Relaxed point defects in PrCuO2 (R-3m)

Each is one defect in a periodic cell, named by the atoms that it adds and removes. Nearby atoms may have rearranged, and its site needn't be the most stable one. Unless it was free, the lattice is the bulk crystal's, which may come from another functional.

N in place of one O atom (Cu12NO23Pr12, charge -1), loosely relaxed in r2SCAN:
48
Lattice="-7.5774 2.1874 -5.6721 -1.8943 -7.6559 -5.6721 -9.4717 1.0937 5.6721" pbc="T T T"
Cu -9.485 -3.27 -8.508
O -3.777 -6.566 -6.721
O -13.282 -3.278 -6.713
O -9.469 -3.269 -6.709
O -5.65 -3.266 -6.714
O -7.573 0.01 -6.714
Pr -15.155 -4.37 -5.694
Pr -9.468 -1.089 -5.677
Pr -11.333 -4.393 -5.605
Pr -7.607 -4.403 -5.611
O -13.291 -5.484 -4.649
N -9.472 -5.459 -4.588
O -5.646 -5.479 -4.64
O -15.148 -2.182 -4.64
O -7.571 -2.154 -4.649
O -11.374 -2.149 -4.644
O -9.471 1.097 -4.641
Cu -13.274 -5.468 -2.85
Cu -13.256 1.092 -2.853
Cu -9.47 -5.453 -2.81
Cu -5.672 -5.489 -2.837
Cu -15.132 -2.181 -2.839
Cu -11.369 -2.179 -2.842
Cu -7.587 -2.172 -2.847
Cu -3.789 -2.198 -2.845
Cu -9.48 1.088 -2.84
Cu -5.674 1.073 -2.842
O -13.259 1.095 -1.05
O -9.478 -5.469 -0.975
O -11.365 -2.188 -1.041
O -7.587 -2.209 -1.048
O -3.779 -2.183 -1.046
O -9.481 1.086 -1.042
O -5.668 1.085 -1.044
Pr -11.361 -6.556 -0.002
Pr -13.265 -3.285 -0.02
Pr -9.469 -3.285 -0.019
Pr -5.692 -3.287 -0.043
Pr -15.154 -0.003 -0.021
Pr -11.371 0 -0.013
Pr -3.784 0.008 -0.005
Pr -7.572 0.049 0.068
O -11.38 -4.373 1.036
O -13.267 -1.101 1.027
O -9.499 -1.11 1.029
O -5.657 -1.118 1.019
O -15.161 2.178 1.029
Cu -9.479 -1.108 2.829

N in place of one O atom (Cu12NO23Pr12, charge +1, atomic moments summing to 1.7 μB), loosely relaxed in r2SCAN:
48
Lattice="-7.5774 2.1874 -5.6721 -1.8943 -7.6559 -5.6721 -9.4717 1.0937 5.6721" pbc="T T T"
Cu -9.47 -3.285 -8.502
O -3.778 -6.572 -6.695
O -13.274 -3.297 -6.737
O -9.477 -3.282 -6.702
O -5.664 -3.274 -6.74
O -7.578 0.017 -6.694
Pr -7.53 -4.347 -5.766
Pr -11.409 -4.354 -5.74
Pr -9.474 -1.097 -5.672
Pr -15.144 -4.385 -5.623
Pr -7.604 2.173 -5.608
O -5.689 -5.451 -4.659
O -15.144 -2.179 -4.654
O -7.568 -2.201 -4.657
O -13.254 -5.453 -4.627
O -11.385 -2.2 -4.649
O -9.49 1.087 -4.619
N -9.461 -5.461 -4.517
Cu -5.694 -5.485 -2.861
Cu -15.154 -2.196 -2.86
Cu -7.593 -2.192 -2.859
Cu -9.464 -5.469 -2.796
Cu -13.253 -5.446 -2.825
Cu -11.36 -2.217 -2.844
Cu -3.789 -2.19 -2.848
Cu -13.28 1.11 -2.843
Cu -9.467 1.105 -2.82
Cu -5.687 1.09 -2.827
O -7.6 -2.193 -1.062
O -9.48 -5.476 -1.025
O -11.341 -2.186 -1.041
O -3.782 -2.186 -1.046
O -13.25 1.113 -1.039
O -9.467 1.095 -1.022
O -5.686 1.09 -1.028
Pr -7.576 -0.046 -0.067
Pr -13.238 -3.279 -0.009
Pr -5.675 -3.276 -0.022
Pr -15.149 0.014 -0.009
Pr -11.357 0.004 0.012
Pr -3.8 -0.003 0.002
Pr -9.483 -3.268 0.05
O -11.37 -4.367 1.042
O -13.262 -1.09 1.021
O -9.454 -1.093 1.046
O -5.707 -1.106 1.025
O -15.149 2.18 1.044
Cu -9.453 -1.091 2.849

N in place of one O atom (Cu12NO23Pr12, atomic moments summing to 0.8 μB), loosely relaxed in r2SCAN:
48
Lattice="-7.5774 2.1874 -5.6721 -1.8943 -7.6559 -5.6721 -9.4717 1.0937 5.6721" pbc="T T T"
Cu -9.481 -3.259 -8.512
O -3.773 -6.575 -6.71
O -13.279 -3.283 -6.718
O -9.467 -3.265 -6.713
O -5.701 -3.293 -6.714
O -7.579 0.019 -6.704
Pr -15.15 -4.381 -5.653
Pr -11.364 -4.359 -5.692
Pr -7.59 -4.381 -5.662
Pr -9.471 -1.094 -5.672
Pr -7.585 2.183 -5.623
O -7.567 -2.174 -4.652
O -13.259 -5.464 -4.641
O -5.668 -5.467 -4.648
O -15.149 -2.185 -4.64
O -11.379 -2.174 -4.646
O -9.481 1.092 -4.626
N -9.462 -5.461 -4.546
Cu -7.586 -2.183 -2.85
Cu -3.79 -2.197 -2.853
Cu -13.265 1.097 -2.851
Cu -13.259 -5.46 -2.84
Cu -9.466 -5.463 -2.805
Cu -5.68 -5.487 -2.846
Cu -15.167 -2.197 -2.841
Cu -11.368 -2.191 -2.841
Cu -9.468 1.103 -2.824
Cu -5.668 1.075 -2.837
O -9.483 -5.475 -1.007
O -11.353 -2.186 -1.039
O -7.59 -2.212 -1.05
O -3.779 -2.185 -1.05
O -13.252 1.103 -1.047
O -9.469 1.097 -1.023
O -5.667 1.091 -1.039
Pr -13.256 -3.283 -0.023
Pr -9.476 -3.275 0.024
Pr -5.682 -3.282 -0.026
Pr -15.154 0.004 -0.023
Pr -11.363 0.002 -0.004
Pr -7.565 -0.007 -0.029
Pr -3.79 0 -0.002
O -11.381 -4.363 1.032
O -13.267 -1.097 1.016
O -9.467 -1.091 1.036
O -5.683 -1.109 1.018
O -15.151 2.171 1.034
Cu -9.465 -1.097 2.839
